Relaxed surfaces of CeThSi4 (I-4m2)

Miller indices refer to the conventional cell with roughly a = 4.1 Å, c = 14.2 Å. A slab's termination, or an adsorbate's site, needn't be the most stable one. Unless it was free, the lattice is the bulk crystal's, which may come from another functional.

A (112) slab (6 Ce, 24 Si and 6 Th atoms), relaxed in r2SCAN:
36
Lattice="9.6848 0 0 -2.5107 9.3115 0 0 0 21.9911" pbc="T T F"
Si 6.189 2.764 7.786
Si 2.212 3.813 7.754
Si 0.091 7.419 7.786
Si 5.799 8.469 7.754
Th 1.294 0.884 8.431
Ce -0.855 4.367 8.355
Th 4.881 5.54 8.431
Ce 2.732 9.023 8.355
Si 7.945 1.397 8.599
Si 3.954 2.487 8.615
Si 1.848 6.053 8.599
Si 7.541 7.143 8.615
Si -0.482 2.208 10.526
Si 3.106 6.863 10.526
Si 3.493 1.09 10.568
Si 7.08 5.745 10.568
Ce 6.171 2.733 10.994
Th 2.207 3.878 10.996
Ce 0.073 7.389 10.994
Th 5.794 8.534 10.996
Si -0.82 4.392 11.428
Si 2.767 9.048 11.428
Si 1.286 0.859 11.457
Si 4.873 5.514 11.457
Si 6.52 0.543 13.378
Si 4.415 4.094 13.392
Si 0.422 5.199 13.378
Si -1.682 8.75 13.392
Ce 3.486 1.057 13.632
Th -0.452 2.227 13.559
Ce 7.073 5.713 13.632
Th 3.135 6.883 13.559
Si 6.203 2.766 14.201
Si 2.155 3.864 14.239
Si 0.105 7.421 14.201
Si 5.742 8.519 14.239

A (112) slab with N added as an adsorbate (6 Ce, 1 N, 24 Si and 6 Th atoms), relaxed in r2SCAN with the first 20 atoms held:
37
Lattice="-2.5107 9.3115 0 -9.6848 0 0 0 0 21.9911" pbc="T T F"
Si -3.496 2.764 6.536
Si -7.473 3.813 6.504
Si -9.593 7.419 6.536
Si -3.886 8.469 6.504
Ce -10.54 4.367 7.105
Ce -6.952 9.023 7.105
Th -8.391 0.884 7.181
Th -4.804 5.54 7.181
Si -1.739 1.397 7.349
Si -7.837 6.053 7.349
Si -5.731 2.487 7.365
Si -2.144 7.143 7.365
Si -6.192 1.09 9.318
Si -10.166 2.208 9.276
Si -2.605 5.745 9.318
Si -6.579 6.863 9.276
Ce -3.514 2.733 9.744
Th -7.478 3.878 9.746
Ce -9.612 7.389 9.744
Th -3.891 8.534 9.746
Si -8.412 0.881 10.218
Si -10.524 4.393 10.21
Si -4.803 5.536 10.205
Si -6.936 9.045 10.169
Si -3.144 0.537 12.045
Si -5.345 4.142 12.094
Si -9.212 5.283 12.054
Si -11.388 8.804 12.168
Th -6.552 6.909 12.312
Ce -6.207 1.087 12.408
Th -10.261 2.352 12.452
Ce -2.574 5.615 12.506
Si -7.575 3.925 13.018
Si -9.608 7.471 12.968
Si -3.961 8.522 13.008
Si -3.769 2.651 13.27
N -2.28 3.476 13.431

A (112) slab (6 Ce, 24 Si and 6 Th atoms), relaxed in r2SCAN with the first 20 atoms held:
36
Lattice="-2.5107 9.3115 0 -9.6848 0 0 0 0 21.9911" pbc="T T F"
Si -3.496 2.764 6.536
Si -7.473 3.813 6.504
Si -9.593 7.419 6.536
Si -3.886 8.469 6.504
Ce -10.54 4.367 7.105
Ce -6.952 9.023 7.105
Th -8.391 0.884 7.181
Th -4.804 5.54 7.181
Si -1.739 1.397 7.349
Si -7.837 6.053 7.349
Si -5.731 2.487 7.365
Si -2.144 7.143 7.365
Si -6.192 1.09 9.318
Si -10.166 2.208 9.276
Si -2.605 5.745 9.318
Si -6.579 6.863 9.276
Ce -3.514 2.733 9.744
Th -7.478 3.878 9.746
Ce -9.612 7.389 9.744
Th -3.891 8.534 9.746
Si -8.401 0.854 10.209
Si -10.505 4.39 10.18
Si -4.812 5.509 10.21
Si -6.918 9.047 10.178
Si -3.174 0.538 12.133
Si -5.276 4.097 12.15
Si -9.266 5.197 12.136
Si -11.373 8.749 12.147
Th -10.143 2.223 12.309
Th -6.554 6.879 12.308
Ce -6.207 1.057 12.385
Ce -2.617 5.711 12.385
Si -3.496 2.76 12.963
Si -7.539 3.86 12.997
Si -9.586 7.419 12.966
Si -3.951 8.517 12.997
